Relaxed structures: Pm-3m FeCo(110) on Pnma MoO3(100)

4 cells of FeCo(110) on 3 of MoO3(100), with [1-10] along [001]; the film is strained by −2.2% and −2.5% in the plane and +2.6% along its normal. The learned potential PET-MAD placed the film on the substrate, for up to three pairs of terminations. DFT then relaxed up to 6 Å on each side of the interface, with the rest of the substrate held and the rest of the film rigid, and the same atoms of each slab alone.

The strained slab of Pm-3m FeCo(110) alone (24 Co and 24 Fe atoms), relaxed in r2SCAN+rVV10:
48
Lattice="0 3.9015 0 -11.0606 0 0 0 0 24" pbc="T T F"
Fe -9.689 0.452 6.915
Fe -6.924 0.452 6.915
Fe -4.159 0.452 6.915
Fe -1.393 0.452 6.915
Co -8.306 2.403 7.054
Co -5.541 2.403 7.054
Co -2.776 2.403 7.054
Co -0.011 2.403 7.054
Co -8.306 0.452 8.982
Co -5.541 0.452 8.982
Co -2.776 0.452 8.982
Co -0.011 0.452 8.982
Fe -9.689 2.403 8.964
Fe -6.924 2.403 8.964
Fe -4.159 2.403 8.964
Fe -1.393 2.403 8.964
Fe -9.689 0.452 11.002
Fe -6.924 0.452 11.002
Fe -4.159 0.452 11.002
Fe -1.393 0.452 11.002
Co -8.306 2.403 11.007
Co -5.541 2.403 11.007
Co -2.776 2.403 11.007
Co -0.011 2.403 11.007
Co -8.306 0.452 13.025
Co -5.541 0.452 13.025
Co -2.776 0.452 13.025
Co -0.011 0.452 13.025
Fe -9.689 2.403 13.025
Fe -6.924 2.403 13.025
Fe -4.159 2.403 13.025
Fe -1.393 2.403 13.025
Fe -9.689 0.452 15.076
Fe -6.924 0.452 15.076
Fe -4.159 0.452 15.076
Fe -1.393 0.452 15.076
Co -8.306 2.403 15.076
Co -5.541 2.403 15.076
Co -2.776 2.403 15.076
Co -0.011 2.403 15.076
Co -8.306 0.452 17.127
Co -5.541 0.452 17.127
Co -2.776 0.452 17.127
Co -0.011 0.452 17.127
Fe -9.689 2.403 17.127
Fe -6.924 2.403 17.127
Fe -4.159 2.403 17.127
Fe -1.393 2.403 17.127
